Relaxed surfaces of ZnIn2SnP4 (I-4)

Miller indices refer to the conventional cell with roughly a = 5.8 Å, c = 11.5 Å. A slab's termination, or an adsorbate's site, needn't be the most stable one. Unless it was free, the lattice is the bulk crystal's, which may come from another functional.

A (001) slab (12 In, 24 P, 6 Sn and 6 Zn atoms), relaxed in r2SCAN+rVV10 with the first 28 atoms held:
48
Lattice="8.1537 0 0 0 8.1537 0 0 0 31.5763" pbc="T T F"
P 8.132 1.933 11.543
P 4.098 2.144 11.543
P 4.055 6.01 11.543
P 0.022 6.221 11.543
Zn 0 0 12.915
In 4.077 0 12.915
In 0 4.077 12.915
Zn 4.077 4.077 12.915
P 1.933 0.022 14.288
P 2.144 4.055 14.288
P 6.01 4.098 14.288
P 6.221 8.132 14.288
Sn 2.038 2.038 15.788
In 6.115 2.038 15.788
In 2.038 6.115 15.788
Sn 6.115 6.115 15.788
P 4.055 1.933 17.289
P 0.022 2.144 17.289
P 8.132 6.01 17.289
P 4.098 6.221 17.289
In 0 0 18.661
Zn 4.077 0 18.661
Zn 0 4.077 18.661
In 4.077 4.077 18.661
P 6.01 0.022 20.033
P 1.933 4.098 20.033
P 6.221 4.055 20.033
P 2.144 8.132 20.033
In 0 0 6.477
Zn 4.077 0 8.222
P 6.249 0.062 8.546
P 1.116 4.076 8.49
P 7.038 4.078 8.49
P 1.905 8.092 8.546
In 1.967 2.103 10.019
Sn 6.199 2.154 10.033
Sn 1.955 6 10.033
In 6.187 6.051 10.019
Sn 6.052 2.01 21.536
Sn 2.101 6.143 21.536
In 2.105 2.003 21.561
In 6.048 6.151 21.561
P 8.102 1.712 23.088
P 0.052 6.441 23.088
P 4.126 1.869 23.163
P 4.027 6.285 23.163
In 0 4.077 23.324
Zn 4.077 4.077 23.258

A (100) slab (8 In, 16 P, 4 Sn and 4 Zn atoms), relaxed in r2SCAN+rVV10:
32
Lattice="5.7655 0 0 0 11.4909 0 0 0 26.0505" pbc="T T F"
P 0.914 0.564 7.12
P 5.154 10.452 7.226
In 3.018 11.283 8.593
Sn 0.396 8.52 8.721
In 0.362 2.276 8.889
Zn 2.246 6.507 9.108
P 1.425 4.399 9.925
P 4.267 7.282 9.988
P 4.243 1.363 10.26
P 1.48 10.136 10.316
Sn 2.834 2.982 11.548
In 5.666 5.803 11.527
Zn 0.052 0.061 11.553
In 2.975 8.684 11.685
P 1.4 1.425 12.948
P 4.151 4.47 13.045
P 4.497 10.215 13.005
P 1.483 7.171 13.102
In 5.673 2.938 14.365
In 2.982 0.058 14.524
Zn 2.83 5.806 14.498
Sn 0.049 8.728 14.503
P 1.403 4.391 15.734
P 4.406 7.109 15.79
P 4.381 1.536 16.063
P 1.457 10.145 16.125
Zn 0.637 0.762 16.942
In 2.52 8.022 17.162
Sn 2.486 2.774 17.33
In 5.63 5.538 17.457
P 3.495 4.706 18.824
P 1.969 6.31 18.93

A (001) slab (6 In, 12 P, 3 Sn and 3 Zn atoms), relaxed in r2SCAN+rVV10 with the first 12 atoms held:
24
Lattice="5.7655 0 0 0 5.7655 0 0 0 30.204" pbc="T T F"
P 4.383 1.352 11.543
P 1.382 4.414 11.543
Zn 0 0 12.915
In 2.883 2.883 12.915
P 1.352 1.382 14.288
P 4.414 4.383 14.288
In 2.883 0 15.788
Sn 0 2.883 15.788
P 4.265 1.531 17.289
P 1.501 4.234 17.289
In 0 0 18.661
Zn 2.883 2.883 18.661
In 0 0 6.425
Zn 2.883 2.883 8.104
P 1.358 1.325 8.467
P 4.408 4.441 8.467
Sn 2.883 0 10.047
In 0 2.883 10.051
P 1.566 1.554 20.002
P 4.199 4.211 20.002
Sn 2.883 0 21.524
In 0 2.883 21.57
P 4.979 0.762 22.94
P 0.786 5.003 22.94

A (110) slab (6 In, 12 P, 3 Sn and 3 Zn atoms), relaxed in r2SCAN+rVV10 with the first 8 atoms held:
24
Lattice="7.0449 0 0 -2.3264 6.6497 0 0 0 24.659" pbc="T T F"
P 3.466 2.513 11.247
Sn 3.522 0 11.352
In -1.163 3.325 11.352
P -1.195 5.873 11.458
Zn 0 0 13.391
P -0.001 2.371 13.412
In 2.359 3.325 13.391
P 2.481 5.867 13.369
P -1.329 5.904 7.007
P 3.365 2.668 7.068
In 3.236 0.236 7.678
Sn 5.589 3.516 7.659
P 0.162 2.542 9.247
Zn 2.435 3.296 9.247
P 2.367 5.68 9.309
In 4.717 6.646 9.31
P -1.174 5.831 15.285
P 3.509 2.52 15.498
Sn -1.153 3.331 15.501
In 1.235 6.613 15.568
Zn 2.083 3.606 17.007
In 6.692 0.191 17.068
P 0.02 2.633 17.57
P 2.227 5.789 17.736

A (102) slab (10 In, 20 P, 5 Sn and 5 Zn atoms), relaxed in r2SCAN+rVV10 with the first 8 atoms held:
40
Lattice="5.7655 0 0 0 16.279 0 0 0 22.6753" pbc="T T F"
P 1.382 0.011 11.24
Sn 2.883 2.028 11.348
Zn 2.883 6.098 11.348
In 2.883 10.167 11.348
In 2.883 14.237 11.348
P 1.531 4.15 11.352
P 1.501 8.024 11.366
P 1.352 12.205 11.436
P 1.298 4.13 7.033
P 1.157 16.275 7.041
P 1.391 8.212 7.06
P 1.297 12.107 7.125
In 2.494 1.971 7.672
Sn 2.529 6.157 7.73
Zn 2.481 10.189 7.719
In 2.483 14.263 7.678
P 4.268 10.19 9.211
Zn 0.102 16.259 9.191
P 4.408 1.894 9.317
In 0.006 4.037 9.295
In 0.044 8.18 9.25
Sn 0.009 12.209 9.256
P 4.432 14.343 9.312
P 4.308 6.118 9.438
P 4.314 6.076 13.251
In 0.013 0.009 13.434
Sn 5.764 8.113 13.408
P 4.449 10.262 13.389
P 4.417 14.114 13.398
P 4.237 2.032 13.474
In 0.077 4.022 13.501
Zn 0.067 12.2 13.454
Zn 2.461 2.024 15.005
In 2.511 5.981 15.018
In 2.516 10.203 14.988
Sn 2.505 14.269 14.974
P 1.359 0.046 15.63
P 1.236 8.115 15.61
P 1.225 12.26 15.585
P 1.324 3.924 15.706

A (211) slab (10 In, 20 P, 5 Sn and 5 Zn atoms), relaxed in r2SCAN+rVV10 with the first 14 atoms held:
40
Lattice="7.0449 0 0 -0.0328 10.7755 0 0 0 26.6314" pbc="T T F"
P 5.792 3.018 11.348
In 7.012 9.233 11.573
P 4.652 10.125 11.914
Sn 5.849 5.384 12.202
P 3.458 6.143 12.398
Zn 4.686 1.535 12.831
P 2.448 2.251 13.147
In 3.49 8.462 13.46
P 1.074 9.173 13.864
In 2.326 4.613 14.089
P 7.012 5.504 14.43
Sn 1.163 0.764 14.718
P 5.817 1.523 14.914
Zn 7.012 7.691 15.347
P 5.73 4.565 7.267
Sn 0.675 3.126 7.642
P 4.617 0.685 7.847
Zn 6.803 0.529 8.355
P 3.286 7.68 8.557
In 5.503 6.576 8.726
In 4.585 2.973 8.997
P 2.293 4.03 9.378
Sn 3.63 9.926 9.592
P 1.226 10.751 9.968
Zn 2.396 6.254 10.234
P 0.112 6.877 10.631
In 1.182 2.348 10.969
P 4.813 8.47 15.556
In 5.922 3.816 16.061
P 3.494 4.606 16.415
In 4.647 10.739 16.674
P 2.284 0.976 17.013
Sn 3.674 7.015 17.201
P 1.281 7.696 17.367
Zn 1.899 3.315 17.512
In 0.71 10.025 18.066
P 6.888 3.693 18.442
In 6.79 6.164 18.602
P 5.455 9.921 19.061
P 4.922 7.774 19.334

A (114) slab (10 In, 20 P, 5 Sn and 5 Zn atoms), relaxed in r2SCAN+rVV10 with the first 16 atoms held:
40
Lattice="8.1537 0 0 4.0768 9.9746 0 0 0 25.0851" pbc="T T F"
In 2.038 3.321 10.805
Sn 6.115 3.321 10.805
P 10.087 5.869 10.845
P 6.221 5.834 10.87
P 4.098 9.185 11.867
In 4.077 6.642 11.98
Zn 8.154 6.642 11.98
P 8.132 9.013 11.988
P 2.144 2.501 13.218
P 6.01 2.537 13.194
Sn 6.115 9.963 13.154
In 10.192 9.963 13.154
P 8.175 5.852 14.215
Zn 4.077 3.309 14.328
In 8.154 3.309 14.328
P 4.055 5.68 14.336
P 4.037 5.908 7.004
P 8.201 6.122 6.98
In 8.157 3.997 8.012
Zn 4.08 4.012 8.088
P 6.024 9.325 8.204
P 10.304 9.25 8.322
In 6.036 6.834 8.388
Sn 10.272 6.794 8.413
Zn 4.132 9.673 9.49
In 8.123 9.699 9.477
P 4.108 2.384 9.606
P 8.124 2.224 9.673
In 6.188 6.438 15.643
Sn 10.125 6.556 15.564
P 6.079 9.071 15.573
P 10.278 9.104 15.63
Zn 0.053 0.113 16.221
In 4.079 0.295 16.315
P 8.068 2.322 16.728
P 4.262 2.753 16.685
In 1.98 3.59 17.292
P 7.105 5.864 17.983
P 9.312 5.905 17.953
Sn 6.326 3.333 18.376

A (121) slab (10 In, 20 P, 5 Sn and 5 Zn atoms), relaxed in r2SCAN+rVV10 with the first 15 atoms held:
40
Lattice="7.0449 0 0 0.0328 10.7755 0 0 0 26.6817" pbc="T T F"
P 3.612 9.26 11.126
In 1.196 8.469 11.335
P 2.36 2.418 11.583
In 7.045 1.542 11.964
P 1.228 6.07 12.202
Sn 5.882 5.391 12.593
P 6.956 9.973 12.946
Zn 4.718 9.24 13.222
P 5.938 3.105 13.641
In 3.522 2.314 13.851
P 4.719 7.038 14.099
In 2.359 6.163 14.48
P 3.587 10.691 14.718
Sn 1.196 10.011 15.109
P 2.238 3.817 15.462
P 3.232 8.688 7.297
P 2.555 10.762 7.693
Sn 1.456 7.078 8.069
P 1.509 4.613 8.284
Zn 0.417 10.734 8.604
In 6.295 3.976 9.145
P 6.87 8.564 9.117
In 4.522 7.721 9.403
P 5.96 1.492 9.581
Sn 3.492 0.713 9.992
P 4.568 5.348 10.347
Zn 2.303 4.598 10.64
Zn 7.046 3.07 15.737
P 1.222 7.728 16.137
In 5.798 7.111 16.476
P 6.935 0.821 16.556
P 5.859 4.633 17.092
In 4.586 10.671 17.105
Sn 3.566 3.85 17.704
Zn 2.735 7.401 17.911
P 4.734 8.465 18.27
In 1.22 1.547 18.584
P 3.718 1.581 18.814
In 0.434 4.216 18.964
P 2.531 5.524 19.282

A (213) slab (20 In, 40 P, 10 Sn and 10 Zn atoms), relaxed in r2SCAN+rVV10 with the first 30 atoms held:
80
Lattice="12.8921 0 0 -2.5784 13.8519 0 0 0 25.0347" pbc="T T F"
P 3.33 6.545 10.692
P 2.041 13.471 10.692
In 1.289 5.04 10.913
In 0 11.965 10.913
P 5.789 3.601 11.233
P 4.499 10.527 11.233
In 3.868 1.937 11.448
In 2.578 8.862 11.448
P 8.273 0.325 11.74
P 6.984 7.251 11.74
Zn 5.157 5.759 11.983
Zn 3.868 12.685 11.983
P 9.682 4.201 12.126
P 8.393 11.127 12.126
Sn 7.735 2.656 12.517
Sn 6.446 9.582 12.517
P 12.354 1.059 12.831
P 11.065 7.985 12.831
In 9.024 6.479 13.052
In 7.735 13.405 13.052
P 0.632 5.041 13.372
P -0.658 11.967 13.372
In 11.603 3.376 13.587
In 10.314 10.302 13.587
P 3.116 1.765 13.879
P 1.827 8.69 13.879
Zn 1.289 0.273 14.122
Zn 0 7.199 14.122
P 4.525 5.641 14.265
P 3.236 12.567 14.265
P 4.594 4.427 7.172
P 3.362 11.355 7.194
P 7.241 1.294 7.638
In 10.369 6.499 7.723
P 5.902 8.278 7.666
P 7.313 12.036 8.264
Zn 3.042 3.401 8.386
Zn 1.781 10.348 8.356
Sn 4.446 6.516 8.469
Sn 3.159 13.442 8.468
In 6.514 3.454 8.718
P 8.497 5.076 8.675
P 9.782 8.894 8.71
P 11.038 2.126 8.829
In 5.387 10.562 8.787
In 9.2 0.411 9.225
In 7.719 7.458 9.319
P -1.897 12.695 9.397
P -0.776 5.764 9.563
Zn 8.972 11.561 9.79
Zn 10.346 4.082 9.879
P 1.841 2.679 10.104
P 0.589 9.611 10.075
Sn -0.161 1.019 10.272
Sn -1.408 8.059 10.366
Sn 2.599 4.066 14.631
P 5.953 9.363 15.035
Sn 1.241 11.09 14.952
P 7.054 2.3 15.087
In 3.79 7.945 15.248
In 6.607 4.749 15.315
In 5.391 11.812 15.269
In 4.775 0.732 15.48
P 8.476 6.367 15.59
P 7.344 13.309 15.638
Zn 9.213 1.654 15.785
Zn 8.048 8.64 15.825
P 10.94 3.177 16.082
P 9.765 10.177 16.122
P -0.843 6.815 16.348
P -1.48 13.846 16.425
In 0.339 2.361 16.834
In -0.89 9.247 16.87
P 0.546 13.22 17.011
P 2.327 3.915 17.145
In 1.409 6.254 17.22
Sn 10.171 5.357 17.347
Sn 9.281 12.462 17.348
P 1.459 10.057 17.397
P 2.785 8.304 17.617

A (116) slab (12 In, 24 P, 6 Sn and 6 Zn atoms), relaxed in r2SCAN+rVV10 with the first 16 atoms held:
48
Lattice="8.1537 0 0 0 13.5128 0 0 0 23.5075" pbc="T T F"
Zn 0 4.886 10.637
In 4.077 4.886 10.637
Sn 2.038 11.642 10.637
In 6.115 11.642 10.637
P 4.098 7.41 10.967
P 2.144 0.593 11.137
P 6.01 0.632 11.119
P 8.132 7.219 11.057
In 0 1.196 12.37
Zn 4.077 1.196 12.37
In 2.038 7.952 12.37
Sn 6.115 7.952 12.37
P 0.022 3.72 12.701
P 4.055 3.529 12.79
P 6.221 10.416 12.871
P 1.933 10.455 12.852
P 8.126 1.369 7.317
P 4.122 1.523 7.302
P 6.081 8.253 7.28
P 2.118 8.105 7.443
Sn 2.773 5.782 7.491
In 5.654 5.877 7.556
In 4.126 12.709 7.854
Zn 8.149 12.785 7.991
Zn 4.174 8.389 8.738
In 8.126 8.333 8.755
In 2.003 1.837 8.885
Sn 6.167 1.818 8.871
P 0.025 10.954 9.233
P 1.907 4.339 9.35
P 4.057 10.767 9.286
P 6.24 4.27 9.392
Sn 1.979 4.151 14.15
In 6.179 4.184 14.23
Zn 0.069 10.945 14.167
In 4.034 11.072 14.226
P 4.24 0.131 14.489
P 8.043 13.262 14.471
P 2.121 6.607 14.556
P 5.992 6.825 14.658
In 1.976 0.854 15.299
In 0.068 7.819 15.436
Zn 3.951 7.817 15.355
Sn 6.281 0.478 16.238
P 0.97 9.978 16.22
P 7.096 3.048 16.344
P 1.149 3.062 16.334
P 3.209 9.781 16.282
